Relaxed structures from a DFT study of B on Si's site next to Si on N's site in Si3N4 (P63/m)

They can include metastable forms and reference structures, such as a clean host or a free molecule. Learned potentials proposed many of the starting structures, and made any amorphous part.

A periodic cell (BN95Si72, charge +2), relaxed in HSE06:
168
Lattice="0 -13.1593 0 11.3963 -6.5797 0 -3.7988 6.5797 11.6104" pbc="T T T"
N 8.622 -15.332 0.719
Si 5.381 -14.687 0.723
Si 10.044 -14.346 0.692
N 5.185 -12.967 0.724
N 1.386 -11.195 0.717
N 8.987 -11.208 0.737
Si -0.188 -10.49 0.7
N 0.03 -8.788 0.664
N 4.831 -8.76 0.716
Si 1.608 -8.095 0.707
Si 6.222 -7.729 0.743
N 1.412 -6.374 0.718
N 8.991 -6.345 0.726
N 5.173 -4.589 0.72
Si 3.58 -3.904 0.722
N 1.008 -2.17 0.738
N 3.789 -2.194 0.73
Si 2.416 -1.15 0.728
Si 7.404 -10.504 0.763
Si 9.189 -8.05 0.8
N 7.61 -8.776 0.89
N 10.07 -13.424 2.139
Si 9.852 -11.727 2.142
Si 8.996 -5.373 2.143
N 10.395 -17.535 2.156
Si 7.816 -15.805 2.177
N 6.221 -15.132 2.179
N 2.385 -13.361 2.178
Si 5.148 -12.041 2.179
Si 2.212 -11.639 2.171
N 6.598 -11.073 2.196
N 3.805 -10.965 2.182
Si 4.022 -9.256 2.165
N 2.447 -8.539 2.164
N 6.173 -6.735 2.173
Si 1.382 -5.426 2.169
Si 6.007 -5.003 2.171
N -0.006 -4.376 2.177
N 2.775 -4.405 2.175
N 7.61 -4.367 2.197
Si 0.211 -2.667 2.184
N 10.072 -8.371 2.296
B 9.791 -7.633 3.526
N 8.616 -15.305 3.633
Si 5.375 -14.71 3.632
Si 10.047 -14.332 3.62
N 5.157 -12.992 3.628
N 9.013 -11.483 3.61
N 1.375 -11.196 3.621
Si -0.192 -10.478 3.614
N 0.028 -8.78 3.615
N 4.843 -8.749 3.629
Si 1.607 -8.095 3.617
N 1.408 -6.372 3.624
N 9.163 -6.349 3.603
N 5.171 -4.559 3.624
Si 3.568 -3.904 3.628
N 1.007 -2.158 3.634
N 3.779 -2.199 3.635
Si 2.426 -1.14 3.628
Si 7.438 -10.875 3.669
Si 6.12 -7.581 3.651
Si 7.948 -8.823 4.362
N -1.541 -1.88 4.854
Si 0.194 -2.709 5.028
Si 5.092 -12.093 5.1
Si 2.193 -11.636 5.077
N 6.566 -11.198 5.116
N 3.788 -10.974 5.077
Si 4.006 -9.268 5.073
N 2.441 -8.541 5.074
N -1.343 -6.849 5.105
N 6.049 -6.684 5.118
Si 1.386 -5.44 5.08
Si 8.998 -5.372 5.066
Si -1.554 -5.163 5.085
Si 5.983 -4.961 5.095
N -0.018 -4.396 5.07
N 2.769 -4.407 5.085
N 7.605 -4.372 5.058
Si 7.81 -2.644 5.085
N 6.204 -1.984 5.099
N 2.383 -0.197 5.076
N -1.002 2.197 5.075
N 7.595 -8.78 6.197
N 8.609 -15.33 6.546
N 1.371 -11.201 6.532
N 8.989 -11.202 6.507
Si 7.377 -10.615 6.509
Si -0.198 -10.487 6.538
N 0.021 -8.787 6.549
N 4.823 -8.785 6.53
Si 1.601 -8.099 6.531
Si 9.227 -8.002 6.499
Si 6.12 -7.676 6.51
N 1.408 -6.375 6.534
N 9.003 -6.333 6.513
Si 3.559 -3.904 6.547
N 3.744 -2.199 6.542
N 0.922 -2.124 6.478
Si 2.383 -1.141 6.522
N 5.131 -13.002 6.563
Si -1.36 -7.768 6.557
N 5.167 -4.543 6.556
Si 5.35 -1.557 6.56
N -1.408 -1.972 7.921
Si 5.153 -12.03 7.988
N 3.792 -10.977 7.985
N 6.576 -10.998 7.965
Si 4 -9.267 7.991
N 2.432 -8.545 7.983
N -1.405 -6.793 7.989
N 6.196 -6.784 7.963
Si 1.376 -5.432 7.99
Si -1.583 -5.077 7.984
Si 6.001 -5.039 7.988
N -0.005 -4.386 7.964
N 2.764 -4.399 7.999
N 7.591 -4.379 7.98
Si 0.194 -2.678 7.96
Si 7.794 -2.66 7.997
N 6.2 -1.982 8.013
N 2.365 -0.213 7.982
Si -2.422 1.184 7.995
Si 2.199 1.511 7.986
N -1.017 2.176 7.982
N 7.593 -8.778 9.325
Si 7.391 -10.497 9.418
N -0.003 -8.773 9.437
N 4.818 -8.76 9.429
Si 1.588 -8.097 9.436
Si -1.385 -7.738 9.446
Si 6.209 -7.739 9.417
N 1.409 -6.372 9.44
N -2.42 -4.608 9.422
N 5.162 -4.623 9.44
N 0.999 -2.168 9.404
Si -2.218 -1.513 9.412
Si 2.409 -1.155 9.436
N -2.395 0.205 9.419
N 5.207 0.2 9.444
N 1.37 1.963 9.436
Si -0.209 2.674 9.438
N -2.799 4.415 9.449
Si 3.58 -3.91 9.454
N 3.788 -2.196 9.479
Si 5.379 -1.524 9.476
Si 5.175 -11.993 10.875
N 3.796 -10.962 10.885
N 6.585 -10.984 10.867
Si 4.004 -9.248 10.885
N 2.424 -8.546 10.885
N -1.412 -6.784 10.888
N 6.205 -6.797 10.864
Si 1.383 -5.428 10.893
Si -1.582 -5.064 10.878
Si 6.01 -5.072 10.881
N 0.005 -4.385 10.877
N 2.785 -4.398 10.918
N 7.594 -4.388 10.882
Si 0.215 -2.674 10.869
Si 7.795 -2.671 10.901
N -1.369 -1.965 10.853
N 6.203 -1.969 10.95
N 2.398 -0.212 10.896
Si -2.42 1.155 10.881
Si 2.208 1.518 10.886
N -1.022 2.173 10.882

A periodic cell (BN95Si72, charge +1, net moment 1 μB), relaxed in HSE06:
168
Lattice="0 -13.1593 0 11.3963 -6.5797 0 -3.7988 6.5797 11.6104" pbc="T T T"
N 8.618 -15.334 0.717
Si 5.382 -14.691 0.723
Si 10.03 -14.337 0.692
N 5.175 -12.973 0.717
N 1.371 -11.199 0.718
N 8.983 -11.2 0.735
Si -0.205 -10.492 0.704
N 0.007 -8.787 0.657
N 4.809 -8.765 0.719
Si 1.583 -8.097 0.691
N 1.408 -6.375 0.713
N 8.99 -6.359 0.738
N 5.18 -4.557 0.709
Si 3.579 -3.901 0.719
N 1.013 -2.177 0.741
N 3.787 -2.192 0.73
Si 2.411 -1.152 0.73
Si 7.395 -10.502 0.762
Si 9.199 -8.07 0.838
Si 6.199 -7.728 0.753
N 7.594 -8.771 0.91
N 10.051 -13.41 2.141
Si 9.853 -11.703 2.149
N 2.396 -8.559 2.146
N 10.384 -17.544 2.162
Si 7.821 -15.82 2.177
N 6.231 -15.129 2.176
N 2.386 -13.364 2.18
Si 5.135 -12.047 2.173
Si 2.195 -11.648 2.173
N 6.586 -11.097 2.178
N 3.787 -10.976 2.175
Si 3.968 -9.265 2.151
N 6.076 -6.715 2.157
Si 1.386 -5.428 2.168
Si 8.996 -5.413 2.18
Si 6 -4.986 2.166
N 0.005 -4.38 2.174
N 2.789 -4.418 2.172
N 7.613 -4.379 2.197
Si 0.216 -2.661 2.204
N 10.081 -8.408 2.315
N 8.616 -15.308 3.632
Si 5.391 -14.705 3.634
Si 10.037 -14.32 3.621
N 5.155 -12.99 3.627
N 9.015 -11.43 3.615
N 1.365 -11.2 3.626
Si 7.425 -10.839 3.646
Si -0.206 -10.483 3.62
N 0.009 -8.78 3.616
N 4.703 -8.72 3.616
Si 1.589 -8.1 3.615
B 9.647 -7.792 3.631
Si 5.955 -7.548 3.642
N 1.417 -6.376 3.623
N 9.135 -6.375 3.631
N 5.179 -4.529 3.62
Si 3.569 -3.894 3.626
N 1.085 -2.214 3.626
N 3.802 -2.193 3.636
Si 2.441 -1.148 3.629
Si 7.757 -8.719 4.165
N -1.254 -1.798 4.973
Si 5.104 -12.084 5.097
Si 2.186 -11.649 5.08
N 6.576 -11.193 5.103
N 3.782 -10.983 5.08
Si 3.965 -9.274 5.077
N 2.401 -8.557 5.084
N -1.352 -6.826 5.102
N 5.962 -6.655 5.115
Si 1.394 -5.434 5.08
Si 8.994 -5.396 5.065
Si -1.537 -5.122 5.083
Si 5.979 -4.941 5.095
N 0.012 -4.383 5.077
N 2.791 -4.415 5.088
N 7.606 -4.372 5.067
Si 0.258 -2.675 5.056
Si 7.819 -2.651 5.088
N 6.224 -1.971 5.1
N 2.387 -0.206 5.084
N -1.012 2.199 5.082
N 7.613 -8.75 6.101
Si 9.285 -8.02 6.44
N 8.612 -15.327 6.55
N 1.368 -11.202 6.536
N 8.995 -11.184 6.509
Si 7.39 -10.571 6.478
Si -0.206 -10.487 6.539
N 4.823 -8.786 6.517
Si 1.585 -8.098 6.538
Si 6.133 -7.675 6.48
N 1.412 -6.374 6.535
N 8.984 -6.343 6.518
Si 3.567 -3.893 6.55
N 1.029 -2.183 6.527
N 3.781 -2.191 6.548
Si 2.418 -1.144 6.54
N 5.146 -12.993 6.563
N 0.007 -8.783 6.557
Si -1.368 -7.753 6.553
N 5.179 -4.514 6.564
Si 5.377 -1.547 6.564
N 6.584 -10.973 7.945
N 6.192 -6.785 7.948
N -1.388 -1.966 7.913
Si 5.168 -12.017 7.986
N 3.798 -10.971 7.984
Si 4.005 -9.261 7.983
N 2.431 -8.546 7.983
N -1.41 -6.787 7.991
Si 1.379 -5.428 7.989
Si -1.584 -5.067 7.982
Si 6.005 -5.038 7.984
N -0.002 -4.388 7.978
N 2.773 -4.402 8
N 7.595 -4.379 7.986
Si 0.214 -2.679 7.964
Si 7.801 -2.662 8.003
N 6.215 -1.97 8.023
N 2.384 -0.206 7.995
Si -2.425 1.172 7.984
Si 2.205 1.515 7.987
N -1.019 2.173 7.984
N 7.596 -8.773 9.314
Si 7.389 -10.491 9.41
N -0.002 -8.772 9.438
N 4.819 -8.757 9.425
Si 1.589 -8.097 9.435
Si -1.386 -7.735 9.446
Si 6.212 -7.734 9.406
N 1.411 -6.373 9.438
N -2.425 -4.608 9.423
N 5.165 -4.622 9.439
N 1.004 -2.167 9.419
Si -2.21 -1.513 9.389
Si 2.412 -1.153 9.446
N -2.396 0.205 9.418
N 5.218 0.207 9.444
N 1.372 1.966 9.434
Si -0.21 2.673 9.436
Si 3.584 -3.909 9.454
N 3.793 -2.193 9.486
Si 5.386 -1.519 9.486
N -2.795 4.414 9.456
N -1.381 -1.969 10.844
Si 5.177 -12.001 10.889
N 3.799 -10.965 10.884
N 6.581 -10.982 10.863
Si 4.007 -9.252 10.881
N 2.427 -8.546 10.882
N -1.416 -6.784 10.889
N 6.199 -6.793 10.859
Si 1.378 -5.428 10.891
Si -1.591 -5.064 10.88
Si 6.009 -5.068 10.882
N -0.002 -4.387 10.878
N 2.782 -4.397 10.914
N 7.594 -4.388 10.881
Si 0.204 -2.675 10.869
Si 7.794 -2.67 10.911
N 2.391 -0.21 10.903
Si -2.422 1.154 10.876
Si 2.209 1.523 10.886
N -1.021 2.17 10.88
N 6.201 -1.97 10.962

A periodic cell (BN95Si72, charge +2), relaxed in DD-r2SCAN (24.8% exact exchange):
168
Lattice="0 -13.1054 0 11.3496 -6.5527 0 -3.7832 6.5527 11.5686" pbc="T T T"
N 8.588 -15.268 0.716
Si 5.361 -14.621 0.72
Si 10.004 -14.286 0.689
N 5.166 -12.908 0.72
N 8.955 -11.16 0.734
N 1.385 -11.147 0.714
Si -0.183 -10.444 0.697
N 0.033 -8.748 0.662
N 4.812 -8.722 0.713
Si 1.603 -8.057 0.704
Si 6.197 -7.697 0.74
N 1.409 -6.343 0.715
N 8.957 -6.314 0.722
N 5.156 -4.569 0.717
Si 3.571 -3.885 0.718
N 1.006 -2.161 0.734
N 3.776 -2.182 0.727
Si 2.407 -1.145 0.724
Si 7.378 -10.459 0.76
Si 9.153 -8.013 0.795
N 7.581 -8.737 0.883
N 10.357 -17.459 2.147
N 10.031 -13.368 2.131
Si 9.815 -11.678 2.135
Si 8.963 -5.346 2.134
Si 7.784 -15.736 2.169
N 6.196 -15.065 2.17
N 2.377 -13.307 2.169
Si 5.131 -11.987 2.17
Si 2.205 -11.592 2.162
N 6.575 -11.024 2.189
N 3.791 -10.918 2.173
Si 4.006 -9.216 2.157
N 2.437 -8.501 2.156
N 6.149 -6.707 2.165
Si 1.382 -5.4 2.161
Si 5.986 -4.983 2.163
N -0.003 -4.356 2.169
N 2.768 -4.383 2.167
N 7.58 -4.345 2.188
Si 0.212 -2.654 2.174
N 10.034 -8.334 2.284
B 9.755 -7.594 3.509
N 8.581 -15.24 3.619
Si 5.354 -14.643 3.618
Si 10.007 -14.273 3.606
N 5.137 -12.933 3.614
N 8.981 -11.434 3.597
N 1.373 -11.149 3.607
Si -0.186 -10.433 3.601
N 0.031 -8.742 3.602
N 4.825 -8.713 3.615
Si 1.603 -8.057 3.603
Si 6.096 -7.549 3.638
N 1.405 -6.341 3.61
N 9.127 -6.316 3.588
N 5.154 -4.539 3.61
Si 3.558 -3.886 3.614
N 3.766 -2.187 3.621
N 1.003 -2.149 3.62
Si 2.416 -1.135 3.614
Si 7.413 -10.827 3.656
Si 7.919 -8.784 4.349
N -1.535 -1.87 4.837
Si 8.964 -5.345 5.048
N 7.576 -4.351 5.04
Si 0.193 -2.696 5.009
Si 5.076 -12.038 5.081
Si 2.187 -11.589 5.058
N 6.544 -11.149 5.098
N 3.775 -10.927 5.058
Si 3.989 -9.228 5.054
N 2.431 -8.502 5.055
N -1.335 -6.821 5.086
N 6.025 -6.656 5.1
Si 1.385 -5.413 5.061
Si -1.544 -5.142 5.066
Si 5.962 -4.942 5.076
N -0.015 -4.376 5.051
N 2.762 -4.385 5.066
Si 7.777 -2.629 5.066
N 6.179 -1.971 5.08
N 2.374 -0.196 5.056
N -0.994 2.193 5.056
N 7.565 -8.742 6.176
N 8.575 -15.266 6.522
N 5.112 -12.943 6.539
N 1.37 -11.153 6.507
N 8.956 -11.155 6.483
Si 7.351 -10.571 6.486
Si -0.193 -10.442 6.514
N 0.023 -8.748 6.525
N 4.804 -8.749 6.506
Si 1.596 -8.061 6.507
Si 9.189 -7.965 6.476
Si -1.354 -7.735 6.532
Si 6.094 -7.644 6.487
N 1.405 -6.344 6.509
N 8.967 -6.303 6.488
N 5.15 -4.523 6.532
Si 3.549 -3.886 6.523
N 3.731 -2.187 6.518
N 0.918 -2.115 6.454
Si 5.329 -1.544 6.536
Si 2.373 -1.136 6.498
N 6.553 -10.95 7.937
N 6.173 -6.756 7.933
N -0.003 -4.366 7.935
Si 0.193 -2.664 7.931
N -1.402 -1.961 7.892
Si 5.135 -11.976 7.959
N 3.778 -10.929 7.956
Si 3.983 -9.227 7.962
N 2.423 -8.506 7.954
N -1.397 -6.765 7.959
Si 1.374 -5.405 7.96
Si -1.573 -5.056 7.954
Si 5.979 -5.018 7.958
N 2.757 -4.377 7.97
N 7.562 -4.359 7.95
Si 7.762 -2.646 7.967
N 6.175 -1.97 7.983
N 2.357 -0.212 7.953
Si -2.409 1.183 7.965
Si 2.192 1.504 7.957
N -1.008 2.171 7.952
N 7.564 -8.739 9.293
Si 7.366 -10.452 9.384
N 0 -8.734 9.402
N 4.798 -8.723 9.394
Si 1.583 -8.059 9.401
Si -1.378 -7.705 9.41
Si 6.184 -7.707 9.383
N 1.406 -6.341 9.405
N -2.406 -4.588 9.387
N 5.145 -4.602 9.405
Si 3.57 -3.892 9.42
N 0.995 -2.158 9.37
N 3.775 -2.184 9.443
Si -2.208 -1.502 9.377
Si 5.359 -1.513 9.441
Si 2.4 -1.149 9.402
N -2.383 0.209 9.384
N 5.187 0.204 9.41
N 1.369 1.956 9.401
Si -0.203 2.665 9.403
N -2.787 4.398 9.414
Si 5.158 -11.939 10.836
N 3.783 -10.914 10.845
N 6.562 -10.934 10.827
Si 3.988 -9.207 10.845
N 2.415 -8.508 10.845
N -1.404 -6.756 10.847
N 6.182 -6.768 10.824
Si 5.989 -5.051 10.841
Si -1.572 -5.043 10.838
N 0.007 -4.364 10.837
N 7.565 -4.368 10.842
Si 0.213 -2.66 10.829
N -1.363 -1.953 10.813
Si -2.406 1.155 10.841
Si 2.202 1.513 10.846
N -1.014 2.168 10.842
Si 1.381 -5.401 10.853
N 2.778 -4.376 10.878
Si 7.763 -2.657 10.86
N 6.178 -1.957 10.908
N 2.391 -0.211 10.856

A periodic cell (BN95Si72, charge +1, net moment 1 μB), relaxed in DD-r2SCAN (24.8% exact exchange):
168
Lattice="0 -13.1054 0 11.3496 -6.5527 0 -3.7832 6.5527 11.5686" pbc="T T T"
N 8.582 -15.271 0.715
Si 5.36 -14.626 0.72
Si 9.988 -14.278 0.691
N 5.155 -12.915 0.714
N 1.369 -11.153 0.715
N 8.95 -11.154 0.732
Si -0.201 -10.448 0.702
N 0.008 -8.749 0.656
N 4.788 -8.729 0.717
Si 1.577 -8.061 0.689
N 1.404 -6.346 0.711
N 8.954 -6.329 0.735
N 5.162 -4.539 0.706
Si 3.569 -3.883 0.717
N 1.01 -2.169 0.738
N 3.774 -2.181 0.727
Si 2.401 -1.149 0.727
Si 7.368 -10.458 0.759
Si 9.161 -8.033 0.834
Si 6.173 -7.696 0.75
N 7.564 -8.734 0.904
N 10.011 -13.355 2.134
Si 9.815 -11.655 2.142
Si 3.95 -9.226 2.143
N 2.385 -8.522 2.139
N 10.345 -17.469 2.154
Si 7.787 -15.752 2.17
N 6.205 -15.063 2.168
N 2.377 -13.311 2.172
Si 5.117 -11.994 2.165
Si 2.187 -11.602 2.165
N 6.563 -11.048 2.17
N 3.772 -10.929 2.167
N 6.052 -6.688 2.15
Si 1.384 -5.403 2.161
Si 8.961 -5.387 2.171
Si 5.978 -4.967 2.158
N 0.007 -4.362 2.166
N 2.781 -4.397 2.165
N 7.582 -4.359 2.188
Si 0.216 -2.649 2.196
N 10.042 -8.372 2.304
N 8.581 -15.245 3.619
Si 5.369 -14.64 3.621
Si 9.995 -14.262 3.609
N 5.134 -12.932 3.613
N 8.982 -11.382 3.603
N 1.362 -11.154 3.613
Si 7.399 -10.796 3.633
Si -0.202 -10.439 3.607
N 0.01 -8.743 3.604
N 4.682 -8.685 3.603
Si 1.583 -8.064 3.602
B 9.614 -7.753 3.616
Si 5.928 -7.517 3.628
N 1.413 -6.347 3.611
N 9.097 -6.343 3.617
N 5.162 -4.51 3.607
Si 3.56 -3.877 3.613
N 1.08 -2.205 3.612
N 3.788 -2.182 3.623
Si 2.43 -1.145 3.616
Si 7.722 -8.684 4.155
Si 8.959 -5.37 5.047
N 7.576 -4.352 5.049
Si 0.256 -2.663 5.038
N -1.249 -1.789 4.958
Si 5.087 -12.031 5.079
Si 2.179 -11.603 5.061
N 6.553 -11.146 5.086
N 3.767 -10.937 5.062
Si 3.947 -9.235 5.059
N 2.39 -8.521 5.066
N -1.345 -6.799 5.084
N 5.937 -6.629 5.098
Si 1.392 -5.409 5.061
Si -1.527 -5.102 5.065
Si 5.956 -4.922 5.077
N 0.014 -4.364 5.059
N 2.784 -4.395 5.069
Si 7.786 -2.638 5.07
N 6.198 -1.958 5.082
N 2.377 -0.207 5.065
N -1.005 2.193 5.064
N 7.583 -8.713 6.082
Si 9.247 -7.983 6.418
N 8.576 -15.264 6.526
N 5.126 -12.935 6.54
N 1.366 -11.156 6.512
N 8.962 -11.138 6.486
Si 7.363 -10.529 6.456
Si -0.202 -10.443 6.515
N 4.802 -8.751 6.494
N 0.008 -8.745 6.533
Si 1.578 -8.061 6.515
Si -1.362 -7.722 6.529
Si 6.105 -7.643 6.458
N 1.408 -6.345 6.512
N 8.948 -6.314 6.494
N 5.161 -4.496 6.541
Si 3.557 -3.876 6.526
N 1.025 -2.176 6.503
N 3.767 -2.18 6.524
Si 5.355 -1.536 6.54
Si 2.407 -1.141 6.516
N 6.56 -10.926 7.917
N 6.168 -6.758 7.92
N -0.001 -4.369 7.949
Si 0.212 -2.667 7.936
N -1.383 -1.956 7.885
Si 5.149 -11.965 7.957
N 3.783 -10.925 7.956
Si 3.987 -9.222 7.955
N 2.42 -8.509 7.954
N -1.403 -6.76 7.962
Si 1.377 -5.403 7.96
Si -1.575 -5.047 7.954
Si 5.983 -5.018 7.956
N 2.766 -4.382 7.972
N 7.565 -4.359 7.958
Si 7.768 -2.649 7.974
N 6.189 -1.96 7.994
N 2.375 -0.207 7.966
Si -2.412 1.171 7.955
Si 2.197 1.507 7.958
N -1.012 2.167 7.955
N 7.566 -8.736 9.282
Si 7.363 -10.447 9.377
N -0.001 -8.734 9.404
N 4.799 -8.721 9.391
Si 1.583 -8.06 9.402
Si -1.38 -7.704 9.412
Si 6.186 -7.703 9.373
N 1.407 -6.343 9.404
N -2.412 -4.589 9.389
N 5.147 -4.602 9.405
Si 3.573 -3.892 9.42
N 1 -2.159 9.385
Si -2.2 -1.503 9.355
Si 2.401 -1.149 9.412
N -2.385 0.208 9.384
N 5.197 0.21 9.41
N 1.37 1.959 9.4
Si -0.206 2.663 9.402
N -2.784 4.395 9.422
N 3.779 -2.183 9.451
Si 5.365 -1.509 9.451
Si 5.158 -11.949 10.85
N 3.785 -10.919 10.844
N 6.557 -10.934 10.824
Si 3.989 -9.212 10.842
N 2.416 -8.509 10.843
N -1.408 -6.757 10.85
N 6.175 -6.767 10.82
Si -1.582 -5.045 10.841
Si 5.987 -5.048 10.843
N -0.001 -4.368 10.839
N 7.564 -4.369 10.842
Si 0.202 -2.662 10.83
N -1.377 -1.959 10.806
Si -2.409 1.153 10.837
Si 2.202 1.516 10.846
N -1.014 2.164 10.841
Si 1.375 -5.402 10.852
N 2.773 -4.376 10.874
Si 7.761 -2.657 10.871
N 6.175 -1.96 10.921
N 2.382 -0.21 10.864

A periodic cell (BN95Si72, charge +2), relaxed in r2SCAN:
168
Lattice="0 -13.173 0 11.4081 -6.5865 0 -3.8027 6.5865 11.6245" pbc="T T T"
N 8.632 -15.346 0.719
Si 5.388 -14.697 0.724
Si 10.055 -14.359 0.693
N 5.193 -12.975 0.724
N 1.391 -11.205 0.718
N 9.001 -11.217 0.737
Si -0.184 -10.498 0.701
N 0.032 -8.794 0.666
N 4.836 -8.767 0.716
Si 1.611 -8.099 0.707
Si 6.227 -7.736 0.743
N 1.417 -6.377 0.718
N 9.003 -6.347 0.726
N 5.182 -4.591 0.72
Si 3.589 -3.905 0.722
N 1.01 -2.171 0.739
N 3.795 -2.193 0.73
Si 2.419 -1.15 0.728
Si 7.416 -10.513 0.763
Si 9.201 -8.054 0.799
N 7.62 -8.782 0.889
N 10.081 -13.436 2.141
Si 9.866 -11.737 2.145
Si 9.008 -5.375 2.145
N 10.409 -17.551 2.158
Si 7.824 -15.817 2.179
N 6.229 -15.142 2.181
N 2.389 -13.375 2.18
Si 5.157 -12.049 2.181
Si 2.216 -11.652 2.173
N 6.609 -11.083 2.198
N 3.81 -10.975 2.183
Si 4.024 -9.265 2.165
N 2.449 -8.546 2.166
N 6.176 -6.74 2.174
Si 1.39 -5.429 2.172
Si 6.016 -5.007 2.173
N -0.002 -4.38 2.179
N 2.783 -4.407 2.177
N 7.619 -4.368 2.198
Si 0.214 -2.669 2.186
N 10.085 -8.378 2.296
B 9.797 -7.641 3.53
N 8.625 -15.318 3.636
Si 5.382 -14.718 3.636
Si 10.058 -14.346 3.623
N 5.163 -13 3.631
N 9.028 -11.488 3.614
N 1.38 -11.206 3.624
Si -0.188 -10.487 3.618
N 0.03 -8.787 3.619
N 4.843 -8.756 3.632
Si 1.61 -8.099 3.621
N 1.414 -6.375 3.627
N 9.172 -6.351 3.607
N 5.181 -4.56 3.628
Si 3.577 -3.905 3.632
N 1.013 -2.163 3.637
N 3.786 -2.198 3.639
Si 2.429 -1.142 3.632
Si 7.452 -10.879 3.672
Si 6.119 -7.585 3.655
Si 7.951 -8.823 4.356
N -1.528 -1.879 4.866
Si 0.197 -2.711 5.034
Si 5.103 -12.099 5.105
Si 2.198 -11.65 5.082
N 6.579 -11.208 5.121
N 3.794 -10.984 5.083
Si 4.008 -9.276 5.079
N 2.443 -8.547 5.08
N -1.343 -6.855 5.11
N 6.049 -6.688 5.124
Si 1.394 -5.442 5.086
Si 9.01 -5.373 5.073
Si -1.551 -5.166 5.091
Si 5.992 -4.965 5.1
N -0.012 -4.4 5.076
N 2.778 -4.41 5.091
N 7.615 -4.373 5.064
Si 7.818 -2.642 5.091
N 6.213 -1.98 5.105
N 2.386 -0.197 5.081
N -1 2.202 5.08
N 7.605 -8.785 6.201
N 1.376 -11.211 6.539
N 9.003 -11.213 6.515
Si 7.39 -10.625 6.516
Si -0.194 -10.496 6.545
N 4.828 -8.794 6.538
Si 1.603 -8.103 6.539
Si 9.241 -8.006 6.505
Si 6.124 -7.682 6.517
N 1.414 -6.378 6.541
N 9.014 -6.336 6.52
N 3.752 -2.198 6.55
N 0.928 -2.128 6.487
Si 2.387 -1.142 6.53
N 8.619 -15.343 6.554
N 5.139 -13.01 6.57
N 0.023 -8.794 6.556
Si -1.361 -7.774 6.564
N 5.177 -4.545 6.564
Si 3.568 -3.905 6.555
Si 5.358 -1.551 6.567
N -1.407 -1.97 7.931
Si 5.162 -12.037 7.997
N 3.798 -10.985 7.994
N 6.587 -11.007 7.974
Si 4.003 -9.274 8.001
N 2.435 -8.55 7.993
N -1.404 -6.8 7.998
N 6.203 -6.789 7.972
Si 1.382 -5.433 7.999
Si -1.581 -5.082 7.993
Si 6.011 -5.043 7.997
N -0.002 -4.389 7.975
N 2.772 -4.401 8.009
N 7.602 -4.381 7.989
Si 0.195 -2.678 7.969
Si 7.802 -2.659 8.006
N 6.209 -1.979 8.022
N 2.369 -0.213 7.991
Si -2.421 1.189 8.004
Si 2.204 1.512 7.995
N -1.014 2.181 7.991
N 7.603 -8.784 9.336
Si 7.404 -10.506 9.428
N 0 -8.78 9.448
N 4.823 -8.768 9.44
Si 1.591 -8.1 9.447
Si 6.216 -7.746 9.428
N -2.419 -4.612 9.433
N 1.001 -2.168 9.415
Si -2.219 -1.509 9.421
Si 2.412 -1.155 9.447
N -2.395 0.21 9.43
N 1.375 1.966 9.447
Si -0.204 2.679 9.449
Si -1.385 -7.745 9.456
N 1.414 -6.375 9.45
N 5.171 -4.626 9.451
Si 3.589 -3.912 9.466
N 3.794 -2.195 9.489
Si 5.387 -1.52 9.486
N 5.214 0.205 9.455
N -2.801 4.421 9.46
Si 5.184 -12.001 10.888
N 3.802 -10.97 10.897
N 6.596 -10.992 10.879
Si 4.008 -9.255 10.898
N 2.428 -8.551 10.898
N -1.412 -6.791 10.9
N 6.214 -6.803 10.877
Si 1.388 -5.429 10.906
Si -1.581 -5.069 10.891
Si 6.02 -5.077 10.893
N 0.007 -4.387 10.89
N 2.792 -4.399 10.93
N 7.605 -4.391 10.894
Si 0.214 -2.674 10.881
Si 7.803 -2.671 10.914
N -1.37 -1.963 10.865
N 2.402 -0.212 10.908
Si -2.418 1.16 10.894
Si 2.213 1.52 10.898
N -1.019 2.179 10.895
N 6.211 -1.967 10.961
